Relaxed surfaces of IrRu3B4 (P-6m2)

Miller indices refer to the conventional cell with roughly a = 5.8 Å, c = 2.9 Å. A slab's termination, or an adsorbate's site, needn't be the most stable one. Unless it was free, the lattice is the bulk crystal's, which may come from another functional.

A (10-10) slab (8 B, 2 Ir and 6 Ru atoms), relaxed in r2SCAN with the first 8 atoms held:
16
Lattice="2.8135 0 0 0 5.7825 0 0 0 22.7695" pbc="T T F"
Ru 0 2.891 6.038
Ir 0 0 6.08
B 1.407 1.474 6.73
B 1.407 4.309 6.73
Ru 0 1.443 8.469
Ru 0 4.34 8.469
B 1.407 0 9.302
B 1.407 2.891 9.257
Ru 0 0 10.972
Ir 0 2.891 10.969
B 1.407 1.411 11.822
B 1.407 4.372 11.822
Ru 0 1.449 13.518
Ru 0 4.334 13.518
B 1.407 0 14.163
B 1.407 2.891 14.191

A (10-10) slab (8 B, 2 Ir and 6 Ru atoms), relaxed in r2SCAN with the first 8 atoms held:
16
Lattice="2.8135 0 0 0 5.7825 0 0 0 22.7695" pbc="T T F"
B 1.407 0 6.102
B 1.407 2.891 6.076
Ru 0 1.448 6.748
Ru 0 4.334 6.748
B 1.407 1.407 8.442
B 1.407 4.375 8.442
Ru 0 0 9.302
Ir 0 2.891 9.299
B 1.407 0 10.983
B 1.407 2.891 11.021
Ru 0 1.452 11.784
Ru 0 4.331 11.784
B 1.407 1.475 13.529
B 1.407 4.307 13.529
Ir 0 0 14.174
Ru 0 2.891 14.22

A (10-10) slab with H2O added as an adsorbate (24 B, 2 H, 6 Ir, 1 O and 18 Ru atoms), relaxed in r2SCAN with the first 24 atoms held:
51
Lattice="2.8135 5.7825 0 -5.6269 5.7825 0 0 0 22.7695" pbc="T T F"
B -1.407 2.891 6.076
B 1.407 2.891 6.076
B -4.22 5.783 6.102
B -1.407 5.783 6.102
B 1.407 5.783 6.102
B -1.407 8.674 6.076
Ru 0 1.448 6.748
Ru -2.813 4.334 6.748
Ru 0 4.334 6.748
Ru -2.813 7.231 6.748
Ru 0 7.231 6.748
Ru -2.813 10.117 6.748
B -4.22 4.375 8.442
B -1.407 4.375 8.442
B 1.407 4.375 8.442
B -4.22 7.19 8.442
B -1.407 7.19 8.442
B 1.407 7.19 8.442
Ru 0 0 9.302
Ir -2.813 2.891 9.299
Ir 0 2.891 9.299
Ru -2.813 5.783 9.302
Ru 0 5.783 9.302
Ir -2.813 8.674 9.299
B -1.409 2.892 11.024
B 1.406 2.891 11.021
B -4.224 5.783 10.984
B -1.406 5.784 10.984
B 1.411 5.781 10.985
B -1.405 8.673 11.024
Ru -0.001 1.454 11.784
Ru -2.815 4.329 11.785
Ru -0.002 4.331 11.782
Ru -2.812 7.234 11.783
Ru 0 7.236 11.786
Ru -2.813 10.111 11.785
B -1.413 1.479 13.529
B -1.414 4.295 13.521
B 1.413 4.31 13.53
B -4.219 7.259 13.528
B -1.394 7.269 13.526
B -1.399 10.083 13.53
Ir 0.002 0.004 14.17
Ru 0.01 2.889 14.215
Ir -2.81 5.79 14.164
Ir -0.003 5.77 14.169
Ru -2.82 8.677 14.222
Ru -2.811 2.891 14.262
O -2.635 2.896 16.494
H -2.045 2.146 16.658
H -2.106 3.691 16.657

A (10-10) slab with H2O added as an adsorbate (24 B, 2 H, 6 Ir, 1 O and 18 Ru atoms), relaxed in r2SCAN with the first 24 atoms held:
51
Lattice="2.8135 5.7825 0 -5.6269 5.7825 0 0 0 22.7695" pbc="T T F"
Ru -2.813 2.891 6.038
Ru 0 2.891 6.038
Ru -2.813 8.674 6.038
Ir 0 0 6.08
Ir -2.813 5.783 6.08
Ir 0 5.783 6.08
B -1.407 1.474 6.73
B -1.407 4.309 6.73
B 1.407 4.309 6.73
B -4.22 7.257 6.73
B -1.407 7.257 6.73
B -1.407 10.091 6.73
Ru 0 1.443 8.469
Ru -2.813 4.34 8.469
Ru 0 4.34 8.469
Ru -2.813 7.226 8.469
Ru 0 7.226 8.469
Ru -2.813 10.122 8.469
B -1.407 2.891 9.257
B 1.407 2.891 9.257
B -4.22 5.783 9.302
B -1.407 5.783 9.302
B 1.407 5.783 9.302
B -1.407 8.674 9.257
Ru 0 0.001 10.97
Ir 0.001 2.891 10.97
Ru -2.814 5.784 10.97
Ru 0 5.782 10.97
Ir -2.815 8.672 10.97
Ir 0 8.673 10.965
B -4.218 4.371 11.816
B -1.409 4.369 11.818
B 1.408 4.371 11.825
B -4.221 7.195 11.829
B -1.404 7.195 11.824
B 1.405 7.193 11.823
Ru -0.004 1.453 13.52
Ru -2.816 4.324 13.507
Ru 0.004 4.332 13.514
Ru -2.813 7.232 13.519
Ru 0.003 7.239 13.511
Ru -2.814 10.112 13.511
B -4.229 5.784 14.141
B -1.404 5.779 14.101
B 1.414 5.776 14.149
B -1.384 2.893 14.197
B -1.43 8.674 14.196
B 1.407 2.911 14.436
O -4.217 8.55 16.045
H 0.618 2.218 16.209
H -3.442 7.973 16.202

A (10-10) slab with NH3 added as an adsorbate (24 B, 3 H, 6 Ir, 1 N and 18 Ru atoms), relaxed in r2SCAN with the first 24 atoms held:
52
Lattice="2.8135 5.7825 0 -5.6269 5.7825 0 0 0 22.7695" pbc="T T F"
Ru -2.813 2.891 6.038
Ru 0 2.891 6.038
Ru -2.813 8.674 6.038
Ir 0 0 6.08
Ir -2.813 5.783 6.08
Ir 0 5.783 6.08
B -1.407 1.474 6.73
B -1.407 4.309 6.73
B 1.407 4.309 6.73
B -4.22 7.257 6.73
B -1.407 7.257 6.73
B -1.407 10.091 6.73
Ru 0 1.443 8.469
Ru -2.813 4.34 8.469
Ru 0 4.34 8.469
Ru -2.813 7.226 8.469
Ru 0 7.226 8.469
Ru -2.813 10.122 8.469
B -1.407 2.891 9.257
B 1.407 2.891 9.257
B -4.22 5.783 9.302
B -1.407 5.783 9.302
B 1.407 5.783 9.302
B -1.407 8.674 9.257
Ru 0 0 10.969
Ir -2.813 2.892 10.966
Ir 0.002 2.892 10.969
Ru -2.814 5.782 10.97
Ru 0 5.782 10.97
Ir -2.815 8.673 10.969
B -4.218 4.372 11.821
B -1.409 4.369 11.821
B 1.409 4.371 11.827
B -4.221 7.194 11.827
B -1.405 7.196 11.822
B 1.405 7.194 11.819
Ru 0.001 1.452 13.514
Ru -2.814 4.324 13.511
Ru 0.006 4.334 13.514
Ru -2.814 7.233 13.513
Ru 0.005 7.241 13.51
Ru -2.81 10.112 13.513
B -4.227 5.788 14.143
B -1.404 5.782 14.088
B 1.417 5.777 14.141
B -1.378 2.893 14.197
B -1.432 8.673 14.192
B 1.399 2.89 14.477
N -4.213 8.669 16.082
H 0.459 2.935 16.433
H -3.768 7.813 16.41
H -3.685 9.474 16.412

A (10-10) slab with NH3 added as an adsorbate (24 B, 3 H, 6 Ir, 1 N and 18 Ru atoms), relaxed in r2SCAN with the first 24 atoms held:
52
Lattice="2.8135 5.7825 0 -5.6269 5.7825 0 0 0 22.7695" pbc="T T F"
B -1.407 2.891 6.076
B 1.407 2.891 6.076
B -4.22 5.783 6.102
B -1.407 5.783 6.102
B 1.407 5.783 6.102
B -1.407 8.674 6.076
Ru 0 1.448 6.748
Ru -2.813 4.334 6.748
Ru 0 4.334 6.748
Ru -2.813 7.231 6.748
Ru 0 7.231 6.748
Ru -2.813 10.117 6.748
B -4.22 4.375 8.442
B -1.407 4.375 8.442
B 1.407 4.375 8.442
B -4.22 7.19 8.442
B -1.407 7.19 8.442
B 1.407 7.19 8.442
Ru 0 0 9.302
Ir -2.813 2.891 9.299
Ir 0 2.891 9.299
Ru -2.813 5.783 9.302
Ru 0 5.783 9.302
Ir -2.813 8.674 9.299
B -1.411 2.893 11.027
B 1.407 2.891 11.021
B -4.226 5.785 10.985
B -1.406 5.783 10.984
B 1.412 5.78 10.985
B -1.403 8.672 11.026
Ru -0.002 1.454 11.784
Ru -2.815 4.332 11.785
Ru -0.002 4.332 11.783
Ru -2.812 7.234 11.783
Ru 0 7.234 11.785
Ru -2.813 10.111 11.785
B -1.415 1.48 13.533
B -1.418 4.294 13.525
B 1.41 4.312 13.53
B -4.224 7.255 13.528
B -1.393 7.273 13.527
B -1.397 10.083 13.536
Ir 0 0.001 14.172
Ru 0.011 2.888 14.213
Ir -2.81 5.796 14.164
Ir -0.004 5.77 14.167
Ru -2.824 8.678 14.215
Ru -2.81 2.892 14.273
N -2.741 2.903 16.439
H -2.195 3.698 16.751
H 0.505 7.829 16.766
H -0.86 8.755 16.831

A (20-21) slab (20 B, 5 Ir and 15 Ru atoms), relaxed in r2SCAN with the first 22 atoms held:
40
Lattice="5.7825 0 0 2.8913 7.5326 0 0 0 23.7887" pbc="T T F"
B 5.791 7.532 6.061
B 2.884 3.174 6.243
Ru 1.494 1.576 6.307
Ru 4.297 1.576 6.311
Ru 5.78 5.546 6.302
Ir 2.893 5.212 6.405
B 5.786 2.09 7.743
B 4.32 5.869 7.746
B 7.244 5.868 7.745
B 2.892 2.088 7.806
Ru 1.432 3.725 8.151
Ru 4.348 3.728 8.15
Ir 2.89 7.501 8.197
Ru 5.783 7.499 8.198
B 1.484 0.481 9.717
B 4.299 0.481 9.717
B 2.891 4.262 9.701
B 5.783 4.292 9.668
Ru 2.891 2.104 10.01
Ir 5.783 2.102 10.013
Ru 4.334 5.867 10.014
Ru 7.231 5.867 10.014
B 1.478 2.645 11.586
B 4.316 2.644 11.6
B 2.883 6.408 11.594
B 5.783 6.444 11.563
Ru 1.424 0.483 11.842
Ru 2.894 4.245 11.848
Ru 4.351 0.486 11.894
Ir 5.798 4.241 11.884
B 2.959 1.023 13.582
B 5.712 1.063 13.62
Ir 5.726 6.391 13.623
Ru 1.494 2.594 13.651
Ru 4.3 2.661 13.653
B 4.392 4.798 13.698
Ru 2.925 6.358 13.68
B 7.119 4.832 13.759
B 1.421 0.467 14.167
B 2.849 4.219 14.174

A (20-21) slab (20 B, 5 Ir and 15 Ru atoms), relaxed in r2SCAN with the first 18 atoms held:
40
Lattice="5.7825 0 0 2.8913 7.5326 0 0 0 23.7887" pbc="T T F"
B 1.419 0.423 7.109
B 2.849 4.179 7.108
B 7.12 4.788 7.535
Ru 1.492 2.555 7.626
Ru 4.298 2.613 7.635
B 4.384 4.757 7.617
Ru 2.92 6.323 7.607
B 2.96 0.979 7.696
B 5.71 1.019 7.667
Ir 5.731 6.348 7.664
Ru 1.443 0.436 9.404
Ru 4.34 0.436 9.404
Ru 2.891 4.205 9.408
Ir 5.783 4.203 9.406
B 1.484 2.583 9.701
B 4.299 2.583 9.701
B 2.891 6.364 9.717
B 5.783 6.393 9.75
Ru 2.891 2.059 11.261
Ir 5.778 2.069 11.258
Ru 4.339 5.822 11.281
Ru 7.223 5.809 11.271
B 1.458 0.436 11.575
B 4.32 0.428 11.555
B 2.888 4.197 11.599
B 5.778 4.217 11.611
Ru 1.429 3.67 13.133
Ru 4.345 3.676 13.134
Ir 2.885 7.457 13.084
Ru 5.783 7.453 13.079
B 2.892 2.038 13.474
B 5.782 2.044 13.543
B 4.32 5.823 13.536
B 7.238 5.816 13.534
Ir 2.89 5.164 14.874
Ru 1.493 1.524 14.974
Ru 4.296 1.53 14.973
B 2.878 3.127 15.038
Ru 5.777 5.5 14.979
B 5.797 7.485 15.215

A (20-21) slab with H2O added as an adsorbate (40 B, 2 H, 10 Ir, 1 O and 30 Ru atoms), relaxed in r2SCAN with the first 36 atoms held:
83
Lattice="2.8913 7.5326 0 -8.6738 7.5326 0 0 0 23.7887" pbc="T T F"
B -2.933 4.179 7.108
B -7.254 7.956 7.109
B -1.472 7.956 7.109
B -5.824 11.711 7.108
B -4.445 4.788 7.535
B 1.338 4.788 7.535
Ru -1.484 2.613 7.635
B -1.398 4.757 7.617
Ru -2.863 6.323 7.607
Ru -7.182 10.088 7.626
Ru -4.375 10.146 7.635
Ru -1.4 10.088 7.626
B -4.29 12.289 7.617
Ru -5.754 13.855 7.607
B -0.072 1.019 7.667
Ir -5.834 6.348 7.664
Ir -0.052 6.348 7.664
B -5.714 8.511 7.696
B 0.068 8.511 7.696
B -2.964 8.551 7.667
Ru -2.891 4.205 9.408
Ir 0 4.203 9.406
Ru -7.231 7.969 9.404
Ru -4.334 7.969 9.404
Ru -1.448 7.969 9.404
Ru 1.448 7.969 9.404
Ru -5.783 11.738 9.408
Ir -2.891 11.736 9.406
B -1.484 2.583 9.701
B -2.891 6.364 9.717
B -7.19 10.116 9.701
B -4.375 10.116 9.701
B -1.407 10.116 9.701
B -5.783 13.897 9.717
B -5.783 6.393 9.75
B 0 6.393 9.75
Ir -0.014 2.069 11.261
Ru -4.344 5.819 11.27
Ru -1.44 5.823 11.26
Ru 1.446 5.817 11.274
Ru -5.787 9.588 11.256
Ir -2.884 9.596 11.254
Ru 0.001 9.585 11.278
Ru -4.338 13.353 11.282
B -2.9 4.203 11.591
B 0.009 4.222 11.592
B -7.227 7.97 11.58
B -4.358 7.968 11.558
B -1.392 7.957 11.583
B 1.421 7.955 11.567
B -5.786 11.73 11.592
B -2.899 11.748 11.606
Ru -1.448 3.68 13.109
Ru -5.791 7.459 13.08
Ir -2.871 7.48 13.085
Ru -7.245 11.203 13.118
Ru -4.322 11.193 13.122
Ru -1.452 11.224 13.141
Ir -5.803 15.006 13.105
Ru 0.015 7.457 13.164
B -1.415 5.776 13.43
B -4.352 5.826 13.502
B -5.789 9.568 13.467
B -0.019 9.56 13.523
B -4.367 13.352 13.534
B -0.024 2.078 13.588
B 1.45 5.839 13.568
B -2.878 9.611 13.565
Ir -2.877 5.249 14.854
Ru -0.03 5.27 14.907
B -1.382 6.892 14.947
Ir -5.8 12.677 14.871
Ru -1.474 1.632 14.976
B -2.843 3.175 14.992
Ru -5.803 5.494 14.964
Ru -1.489 9.004 14.957
Ru -7.169 9.054 14.977
Ru -4.381 9.051 14.979
B -5.783 10.634 15.037
B -5.768 7.478 15.224
H 1.945 6.931 16.306
O 1.562 7.769 16.668
H 0.647 7.533 16.887

A (20-21) slab with H2O added as an adsorbate (40 B, 2 H, 10 Ir, 1 O and 30 Ru atoms), relaxed in r2SCAN with the first 36 atoms held:
83
Lattice="2.8913 7.5326 0 -8.6738 7.5326 0 0 0 23.7887" pbc="T T F"
B -2.933 4.179 7.108
B -7.254 7.956 7.109
B -1.472 7.956 7.109
B -5.824 11.711 7.108
B -4.445 4.788 7.535
B 1.338 4.788 7.535
Ru -1.484 2.613 7.635
B -1.398 4.757 7.617
Ru -2.863 6.323 7.607
Ru -7.182 10.088 7.626
Ru -4.375 10.146 7.635
Ru -1.4 10.088 7.626
B -4.29 12.289 7.617
Ru -5.754 13.855 7.607
B -0.072 1.019 7.667
Ir -5.834 6.348 7.664
Ir -0.052 6.348 7.664
B -5.714 8.511 7.696
B 0.068 8.511 7.696
B -2.964 8.551 7.667
Ru -2.891 4.205 9.408
Ir 0 4.203 9.406
Ru -7.231 7.969 9.404
Ru -4.334 7.969 9.404
Ru -1.448 7.969 9.404
Ru 1.448 7.969 9.404
Ru -5.783 11.738 9.408
Ir -2.891 11.736 9.406
B -1.484 2.583 9.701
B -2.891 6.364 9.717
B -7.19 10.116 9.701
B -4.375 10.116 9.701
B -1.407 10.116 9.701
B -5.783 13.897 9.717
B -5.783 6.393 9.75
B 0 6.393 9.75
Ir 0.002 2.067 11.258
Ru -4.347 5.806 11.272
Ru -1.44 5.827 11.276
Ru 1.445 5.813 11.269
Ru -5.783 9.591 11.267
Ir -2.902 9.599 11.259
Ru 0 9.59 11.257
Ru -4.338 13.352 11.283
B -2.895 4.198 11.593
B 0 4.223 11.609
B -7.216 7.964 11.577
B -4.36 7.959 11.557
B -1.429 7.969 11.576
B 1.43 7.958 11.557
B -5.786 11.732 11.603
B -2.9 11.749 11.61
Ru -1.441 3.677 13.111
Ru -5.794 7.446 13.087
Ir -2.898 7.452 13.077
Ru 0.013 7.454 13.083
Ru -7.24 11.219 13.136
Ru -1.463 11.191 13.129
Ir -5.788 14.983 13.093
Ru -4.329 11.21 13.151
B 0 2.045 13.537
B -4.326 5.812 13.527
B -1.461 5.822 13.518
B -5.782 9.565 13.473
B -0.002 9.571 13.467
B 1.474 5.809 13.556
B -2.892 9.567 13.562
B -4.373 13.342 13.56
Ir -2.886 5.172 14.868
Ir -5.78 12.639 14.932
Ru -1.478 1.58 14.975
B -2.937 3.135 15.031
Ru -5.771 5.483 14.981
Ru -0.03 5.498 14.978
Ru -4.395 9.013 14.965
Ru -1.38 9.032 14.964
Ru -7.193 9.081 14.98
B -5.761 10.624 15.049
B -5.879 7.472 15.231
B 0.127 7.488 15.226
H 2.089 6.916 16.645
H -7.921 6.894 16.709
O -5.818 13.857 16.789

A (20-21) slab with NH3 added as an adsorbate (40 B, 3 H, 10 Ir, 1 N and 30 Ru atoms), relaxed in r2SCAN with the first 36 atoms held:
84
Lattice="2.8913 7.5326 0 -8.6738 7.5326 0 0 0 23.7887" pbc="T T F"
B -2.933 4.179 7.108
B -7.254 7.956 7.109
B -1.472 7.956 7.109
B -5.824 11.711 7.108
B -4.445 4.788 7.535
B 1.338 4.788 7.535
Ru -1.484 2.613 7.635
B -1.398 4.757 7.617
Ru -2.863 6.323 7.607
Ru -7.182 10.088 7.626
Ru -4.375 10.146 7.635
Ru -1.4 10.088 7.626
B -4.29 12.289 7.617
Ru -5.754 13.855 7.607
B -0.072 1.019 7.667
Ir -5.834 6.348 7.664
Ir -0.052 6.348 7.664
B -5.714 8.511 7.696
B 0.068 8.511 7.696
B -2.964 8.551 7.667
Ru -2.891 4.205 9.408
Ir 0 4.203 9.406
Ru -7.231 7.969 9.404
Ru -4.334 7.969 9.404
Ru -1.448 7.969 9.404
Ru 1.448 7.969 9.404
Ru -5.783 11.738 9.408
Ir -2.891 11.736 9.406
B -1.484 2.583 9.701
B -2.891 6.364 9.717
B -7.19 10.116 9.701
B -4.375 10.116 9.701
B -1.407 10.116 9.701
B -5.783 13.897 9.717
B -5.783 6.393 9.75
B 0 6.393 9.75
Ir -0.015 2.068 11.261
Ru -4.345 5.819 11.27
Ru -1.44 5.824 11.258
Ru 1.447 5.818 11.274
Ru -5.786 9.587 11.256
Ir -2.884 9.596 11.255
Ru 0.001 9.584 11.28
Ru -4.338 13.351 11.281
B -2.902 4.204 11.59
B 0.009 4.223 11.591
B -7.227 7.969 11.58
B -4.358 7.968 11.559
B -1.39 7.956 11.584
B 1.422 7.953 11.57
B -5.786 11.73 11.591
B -2.898 11.748 11.606
Ru -1.452 3.68 13.1
Ru -5.792 7.458 13.081
Ir -2.871 7.48 13.084
Ru -7.244 11.205 13.115
Ru -4.321 11.192 13.121
Ru -1.451 11.223 13.142
Ir -5.802 15.002 13.105
Ru 0.017 7.454 13.171
B -1.415 5.774 13.426
B -4.352 5.826 13.502
B -5.788 9.57 13.465
B -0.012 9.558 13.533
B -4.364 13.351 13.531
B -0.027 2.076 13.585
B 1.452 5.842 13.575
B -2.877 9.61 13.567
Ir -2.877 5.253 14.854
Ru -0.034 5.252 14.9
B -1.378 6.891 14.938
Ir -5.791 12.666 14.872
Ru -1.454 1.663 15.002
B -2.84 3.18 14.996
Ru -5.806 5.494 14.966
Ru -4.385 9.046 14.978
Ru -1.49 9.003 14.959
Ru -7.17 9.06 14.975
B -5.779 10.63 15.046
B -5.782 7.479 15.229
H 1.806 6.91 16.366
N 1.569 7.849 16.714
H 0.661 7.778 17.164
H -0.635 0.57 17.418

A (20-21) slab with NH3 added as an adsorbate (40 B, 3 H, 10 Ir, 1 N and 30 Ru atoms), relaxed in r2SCAN with the first 36 atoms held:
84
Lattice="2.8913 7.5326 0 -8.6738 7.5326 0 0 0 23.7887" pbc="T T F"
B -2.933 4.179 7.108
B -7.254 7.956 7.109
B -1.472 7.956 7.109
B -5.824 11.711 7.108
B -4.445 4.788 7.535
B 1.338 4.788 7.535
Ru -1.484 2.613 7.635
B -1.398 4.757 7.617
Ru -2.863 6.323 7.607
Ru -7.182 10.088 7.626
Ru -4.375 10.146 7.635
Ru -1.4 10.088 7.626
B -4.29 12.289 7.617
Ru -5.754 13.855 7.607
B -0.072 1.019 7.667
Ir -5.834 6.348 7.664
Ir -0.052 6.348 7.664
B -5.714 8.511 7.696
B 0.068 8.511 7.696
B -2.964 8.551 7.667
Ru -2.891 4.205 9.408
Ir 0 4.203 9.406
Ru -7.231 7.969 9.404
Ru -4.334 7.969 9.404
Ru -1.448 7.969 9.404
Ru 1.448 7.969 9.404
Ru -5.783 11.738 9.408
Ir -2.891 11.736 9.406
B -1.484 2.583 9.701
B -2.891 6.364 9.717
B -7.19 10.116 9.701
B -4.375 10.116 9.701
B -1.407 10.116 9.701
B -5.783 13.897 9.717
B -5.783 6.393 9.75
B 0 6.393 9.75
Ir -0.006 2.067 11.259
Ru -4.338 5.808 11.268
Ru -1.443 5.821 11.284
Ru 1.437 5.806 11.275
Ru -5.783 9.588 11.26
Ir -2.894 9.599 11.256
Ru -0.001 9.597 11.259
Ru -4.336 13.354 11.279
B -2.888 4.199 11.601
B -0.005 4.216 11.618
B -7.217 7.966 11.575
B -4.35 7.957 11.556
B -1.43 7.969 11.574
B 1.423 7.961 11.554
B -5.792 11.727 11.599
B -2.895 11.748 11.609
Ru -1.435 3.677 13.144
Ru -5.775 7.445 13.074
Ir -2.892 7.455 13.088
Ru -0.003 7.459 13.075
Ru -7.243 11.195 13.139
Ru -4.331 11.206 13.126
Ru -1.464 11.211 13.132
Ir -5.794 14.981 13.082
B 0.001 2.041 13.541
B -4.324 5.817 13.532
B -5.776 9.564 13.47
B -2.894 9.575 13.535
B -0.006 9.576 13.472
B -4.361 13.352 13.528
B -1.427 5.831 13.562
B 1.429 5.822 13.557
Ir -2.893 5.172 14.875
Ir -5.777 12.692 14.877
Ru -1.489 1.512 14.964
B -2.892 3.133 15.037
Ru -5.801 5.483 14.969
Ru -7.171 9.012 14.958
Ru -4.372 9.073 14.975
Ru -1.41 9.085 14.981
B -5.819 10.65 15.035
Ru 0.006 5.558 15.059
B -5.706 7.466 15.212
B -0.036 7.51 15.216
H 0.097 3.365 16.557
N 0.012 4.337 16.86
H -0.853 4.424 17.384
H 0.799 4.537 17.469

A (20-21) slab with NH3 added as an adsorbate (40 B, 3 H, 10 Ir, 1 N and 30 Ru atoms), relaxed in r2SCAN with the first 36 atoms held:
84
Lattice="2.8913 7.5326 0 -8.6738 7.5326 0 0 0 23.7887" pbc="T T F"
B -2.933 4.179 7.108
B -7.254 7.956 7.109
B -1.472 7.956 7.109
B -5.824 11.711 7.108
B -4.445 4.788 7.535
B 1.338 4.788 7.535
Ru -1.484 2.613 7.635
B -1.398 4.757 7.617
Ru -2.863 6.323 7.607
Ru -7.182 10.088 7.626
Ru -4.375 10.146 7.635
Ru -1.4 10.088 7.626
B -4.29 12.289 7.617
Ru -5.754 13.855 7.607
B -0.072 1.019 7.667
Ir -5.834 6.348 7.664
Ir -0.052 6.348 7.664
B -5.714 8.511 7.696
B 0.068 8.511 7.696
B -2.964 8.551 7.667
Ru -2.891 4.205 9.408
Ir 0 4.203 9.406
Ru -7.231 7.969 9.404
Ru -4.334 7.969 9.404
Ru -1.448 7.969 9.404
Ru 1.448 7.969 9.404
Ru -5.783 11.738 9.408
Ir -2.891 11.736 9.406
B -1.484 2.583 9.701
B -2.891 6.364 9.717
B -7.19 10.116 9.701
B -4.375 10.116 9.701
B -1.407 10.116 9.701
B -5.783 13.897 9.717
B -5.783 6.393 9.75
B 0 6.393 9.75
Ir 0 2.07 11.263
Ru -4.347 5.795 11.254
Ru -1.445 5.833 11.28
Ru 1.447 5.818 11.269
Ru -5.787 9.582 11.276
Ir -2.9 9.598 11.259
Ru 0.006 9.594 11.26
Ru -4.338 13.365 11.278
B -2.884 4.195 11.586
B 0.003 4.228 11.611
B -4.388 7.945 11.558
B -7.215 7.963 11.574
B -1.423 7.977 11.581
B 1.433 7.965 11.562
B -5.792 11.741 11.604
B -2.91 11.75 11.594
Ru -1.441 3.695 13.138
Ru -5.797 7.441 13.146
Ir -2.926 7.473 13.084
Ru 0.013 7.467 13.089
Ru -7.234 11.223 13.13
Ru -4.342 11.227 13.119
Ru -1.457 11.191 13.125
Ir -5.774 14.998 13.104
B -4.374 5.766 13.432
B -1.445 5.835 13.496
B 1.49 5.813 13.549
B -5.744 9.548 13.486
B 0.006 9.583 13.48
B -0.008 2.09 13.575
B -2.894 9.6 13.565
B -4.374 13.363 13.593
Ir -2.903 5.241 14.855
Ru -5.758 5.289 14.916
B -4.419 6.893 14.941
Ru -4.29 9.013 14.946
Ru -7.205 9.065 14.894
Ru -1.501 1.559 14.979
Ru -0.01 5.497 14.962
Ru -1.385 9.076 14.984
B -5.82 10.614 15.016
Ir -5.772 12.632 14.961
B -2.935 3.164 15.07
B 0.037 7.501 15.234
H 2.13 6.822 16.867
N -5.871 13.59 16.923
H -4.97 13.958 17.211
H -6.19 12.939 17.632

A (20-21) slab (40 B, 10 Ir and 30 Ru atoms), relaxed in r2SCAN with the first 36 atoms held:
80
Lattice="2.8913 7.5326 0 -8.6738 7.5326 0 0 0 23.7887" pbc="T T F"
B -2.933 4.179 7.108
B -7.254 7.956 7.109
B -1.472 7.956 7.109
B -5.824 11.711 7.108
B -4.445 4.788 7.535
B 1.338 4.788 7.535
Ru -1.484 2.613 7.635
B -1.398 4.757 7.617
Ru -2.863 6.323 7.607
Ru -7.182 10.088 7.626
Ru -4.375 10.146 7.635
Ru -1.4 10.088 7.626
B -4.29 12.289 7.617
Ru -5.754 13.855 7.607
B -0.072 1.019 7.667
Ir -5.834 6.348 7.664
Ir -0.052 6.348 7.664
B -5.714 8.511 7.696
B 0.068 8.511 7.696
B -2.964 8.551 7.667
Ru -2.891 4.205 9.408
Ir 0 4.203 9.406
Ru -7.231 7.969 9.404
Ru -4.334 7.969 9.404
Ru -1.448 7.969 9.404
Ru 1.448 7.969 9.404
Ru -5.783 11.738 9.408
Ir -2.891 11.736 9.406
B -1.484 2.583 9.701
B -2.891 6.364 9.717
B -7.19 10.116 9.701
B -4.375 10.116 9.701
B -1.407 10.116 9.701
B -5.783 13.897 9.717
B -5.783 6.393 9.75
B 0 6.393 9.75
Ir -0.01 2.071 11.26
Ru -4.342 5.82 11.272
Ru -1.441 5.815 11.264
Ru 1.443 5.817 11.272
Ru -5.786 9.592 11.258
Ir -2.889 9.596 11.258
Ru -0.001 9.587 11.276
Ru -4.335 13.354 11.281
B -2.898 4.2 11.596
B 0.01 4.221 11.597
B -7.218 7.971 11.576
B -4.359 7.97 11.558
B -1.401 7.957 11.579
B 1.419 7.955 11.557
B -5.785 11.734 11.593
B -2.899 11.75 11.608
Ru -1.441 3.675 13.125
Ru -5.787 7.462 13.081
Ir -2.871 7.475 13.09
Ru 0.01 7.458 13.149
Ru -7.238 11.215 13.126
Ru -4.327 11.203 13.129
Ru -1.455 11.226 13.141
Ir -5.801 15.004 13.091
B -1.405 5.771 13.438
B -4.34 5.827 13.51
B -5.793 9.574 13.471
B -0.045 9.558 13.51
B -4.36 13.357 13.531
B -0.003 2.071 13.569
B 1.453 5.85 13.566
B -2.888 9.612 13.572
Ru -1.476 1.554 14.91
Ir -2.866 5.227 14.858
Ru -0.016 5.317 14.921
B -1.389 6.905 14.941
Ir -5.795 12.701 14.875
B -2.834 3.146 15.013
Ru -5.795 5.498 14.965
Ru -1.49 9.012 14.957
Ru -7.185 9.057 14.976
Ru -4.397 9.06 14.983
B -5.793 10.653 15.038
B -5.786 7.484 15.226
